Relaxed surfaces of Ga2Co3Mn3 (R3m)

Miller indices refer to the conventional cell with roughly a = 4.1 Å, c = 20.0 Å. A slab's termination, or an adsorbate's site, needn't be the most stable one. Unless it was free, the lattice is the bulk crystal's, which may come from another functional.

A (0001) slab (6 Co, 4 Ga and 6 Mn atoms, net moment 13.1 μB), relaxed in r2SCAN with the first 11 atoms held:
16
Lattice="4.0919 0 0 -2.0459 3.5437 0 0 0 26.7587" pbc="T T F"
Mn 0 0 5.843
Co 2.046 1.181 6.71
Ga 0 2.362 7.516
Co 0 0 8.279
Mn 2.046 1.181 9.093
Co 0 2.362 10.048
Ga 0 0 10.711
Mn 2.046 1.181 11.67
Mn 0 2.362 12.589
Co 0 0 13.308
Ga 2.046 1.181 14.283
Co 0 2.362 14.986
Mn 0 0 15.787
Co 2.046 1.181 16.815
Ga 0 2.362 17.386
Mn 0 0 18.314

A (0001) slab with F added as an adsorbate (18 Co, 1 F, 12 Ga and 18 Mn atoms, net moment 39.5 μB), relaxed in r2SCAN with the first 33 atoms held:
49
Lattice="0 7.0873 0 -6.1378 3.5437 0 0 0 26.7587" pbc="T T F"
Mn 0 0 5.843
Mn -2.046 3.544 5.843
Mn -4.092 7.087 5.843
Co -2.046 1.181 6.71
Co -4.092 4.725 6.71
Co 0 4.725 6.71
Ga -4.092 2.362 7.516
Ga 0 2.362 7.516
Ga -2.046 5.906 7.516
Co 0 0 8.279
Co -2.046 3.544 8.279
Co -4.092 7.087 8.279
Mn -2.046 1.181 9.093
Mn -4.092 4.725 9.093
Mn 0 4.725 9.093
Co -4.092 2.362 10.048
Co 0 2.362 10.048
Co -2.046 5.906 10.048
Ga 0 0 10.711
Ga -2.046 3.544 10.711
Ga -4.092 7.087 10.711
Mn -2.046 1.181 11.67
Mn -4.092 4.725 11.67
Mn 0 4.725 11.67
Mn -4.092 2.362 12.589
Mn 0 2.362 12.589
Mn -2.046 5.906 12.589
Co 0 0 13.308
Co -2.046 3.544 13.308
Co -4.092 7.087 13.308
Ga -2.046 1.181 14.283
Ga -4.092 4.725 14.283
Ga 0 4.725 14.283
Co -4.091 2.361 14.979
Co 0 2.365 14.979
Co -2.047 5.905 14.979
Mn 0 0 15.803
Mn -2.046 3.543 15.799
Mn -4.092 7.087 15.799
Co -2.037 1.176 16.812
Co -4.101 4.719 16.812
Co 0 4.735 16.812
Ga -4.094 2.363 17.367
Ga 0 2.36 17.368
Ga -2.044 5.907 17.367
Mn -2.046 3.543 18.351
Mn -4.091 7.087 18.351
Mn 0 0 18.551
F 0 7.083 20.362

A (0001) slab with F added as an adsorbate (18 Co, 1 F, 12 Ga and 18 Mn atoms, net moment 37.2 μB), relaxed in r2SCAN with the first 33 atoms held:
49
Lattice="0 7.0873 0 -6.1378 3.5437 0 0 0 26.7587" pbc="T T F"
Mn 0 0 5.938
Mn -2.046 3.544 5.938
Mn -4.092 7.087 5.938
Ga -4.092 2.362 6.863
Ga 0 2.362 6.863
Ga -2.046 5.906 6.863
Co -2.046 1.181 7.438
Co -4.092 4.725 7.438
Co 0 4.725 7.438
Mn 0 0 8.467
Mn -2.046 3.544 8.467
Mn -4.092 7.087 8.467
Co -4.092 2.362 9.259
Co 0 2.362 9.259
Co -2.046 5.906 9.259
Ga -2.046 1.181 9.975
Ga -4.092 4.725 9.975
Ga 0 4.725 9.975
Co 0 0 10.951
Co -2.046 3.544 10.951
Co -4.092 7.087 10.951
Mn -4.092 2.362 11.67
Mn 0 2.362 11.67
Mn -2.046 5.906 11.67
Mn -2.046 1.181 12.589
Mn -4.092 4.725 12.589
Mn 0 4.725 12.589
Ga 0 0 13.548
Ga -2.046 3.544 13.548
Ga -4.092 7.087 13.548
Co -4.092 2.362 14.21
Co 0 2.362 14.21
Co -2.046 5.906 14.21
Mn -2.042 1.179 15.105
Mn 0 4.729 15.105
Mn -4.09 4.726 15.174
Co -0.001 0 15.989
Co -2.046 3.546 15.957
Co -4.09 7.086 15.957
Ga -4.084 2.373 16.709
Ga -6.124 5.908 16.709
Ga -2.058 5.899 16.735
Co -0.007 4.727 17.461
Co -2.047 8.261 17.461
Co -4.051 4.749 17.643
Mn -1.922 3.44 18.383
Mn -4.12 7.246 18.383
Mn -0.085 7.038 18.478
F -4.735 4.353 19.477

A (0001) slab with F added as an adsorbate (18 Co, 1 F, 12 Ga and 18 Mn atoms, net moment 38.1 μB), relaxed in r2SCAN with the first 33 atoms held:
49
Lattice="0 7.0873 0 -6.1378 3.5437 0 0 0 26.7587" pbc="T T F"
Mn 0 0 5.938
Mn -2.046 3.544 5.938
Mn -4.092 7.087 5.938
Ga -4.092 2.362 6.863
Ga 0 2.362 6.863
Ga -2.046 5.906 6.863
Co -2.046 1.181 7.438
Co -4.092 4.725 7.438
Co 0 4.725 7.438
Mn 0 0 8.467
Mn -2.046 3.544 8.467
Mn -4.092 7.087 8.467
Co -4.092 2.362 9.259
Co 0 2.362 9.259
Co -2.046 5.906 9.259
Ga -2.046 1.181 9.975
Ga -4.092 4.725 9.975
Ga 0 4.725 9.975
Co 0 0 10.951
Co -2.046 3.544 10.951
Co -4.092 7.087 10.951
Mn -4.092 2.362 11.67
Mn 0 2.362 11.67
Mn -2.046 5.906 11.67
Mn -2.046 1.181 12.589
Mn -4.092 4.725 12.589
Mn 0 4.725 12.589
Ga 0 0 13.548
Ga -2.046 3.544 13.548
Ga -4.092 7.087 13.548
Co -4.092 2.362 14.21
Co 0 2.362 14.21
Co -2.046 5.906 14.21
Mn -2.044 1.18 15.123
Mn -4.094 4.724 15.125
Mn 0 4.727 15.122
Co -2.047 3.543 15.959
Co -4.092 7.087 15.959
Co -0.001 7.087 15.993
Ga -4.097 2.365 16.724
Ga 0 2.356 16.724
Ga -2.043 5.908 16.724
Co -4.081 4.731 17.498
Co -0.001 4.71 17.489
Co -2.059 8.275 17.493
Mn -2.043 3.542 18.366
Mn -4.096 7.09 18.366
Mn -0.003 7.083 18.47
F -0.023 7.071 20.275

A (0001) slab (18 Co, 12 Ga and 18 Mn atoms, net moment 38.7 μB), relaxed in r2SCAN with the first 33 atoms held:
48
Lattice="0 7.0873 0 -6.1378 3.5437 0 0 0 26.7587" pbc="T T F"
Mn 0 0 5.938
Mn -2.046 3.544 5.938
Mn -4.092 7.087 5.938
Ga -4.092 2.362 6.863
Ga 0 2.362 6.863
Ga -2.046 5.906 6.863
Co -2.046 1.181 7.438
Co -4.092 4.725 7.438
Co 0 4.725 7.438
Mn 0 0 8.467
Mn -2.046 3.544 8.467
Mn -4.092 7.087 8.467
Co -4.092 2.362 9.259
Co 0 2.362 9.259
Co -2.046 5.906 9.259
Ga -2.046 1.181 9.975
Ga -4.092 4.725 9.975
Ga 0 4.725 9.975
Co 0 0 10.951
Co -2.046 3.544 10.951
Co -4.092 7.087 10.951
Mn -4.092 2.362 11.67
Mn 0 2.362 11.67
Mn -2.046 5.906 11.67
Mn -2.046 1.181 12.589
Mn -4.092 4.725 12.589
Mn 0 4.725 12.589
Ga 0 0 13.548
Ga -2.046 3.544 13.548
Ga -4.092 7.087 13.548
Co -4.092 2.362 14.21
Co 0 2.362 14.21
Co -2.046 5.906 14.21
Mn -2.046 1.181 15.128
Mn -4.093 4.724 15.135
Mn 0 4.725 15.128
Co -2.046 3.543 15.963
Co -4.093 7.088 15.963
Co -0.001 7.086 15.963
Ga -4.093 2.364 16.73
Ga 0 2.361 16.73
Ga -2.049 5.904 16.73
Co -4.093 4.724 17.53
Co -0.002 4.724 17.517
Co -2.047 8.267 17.517
Mn -2.026 3.53 18.394
Mn -4.094 7.112 18.394
Mn -0.023 7.074 18.395
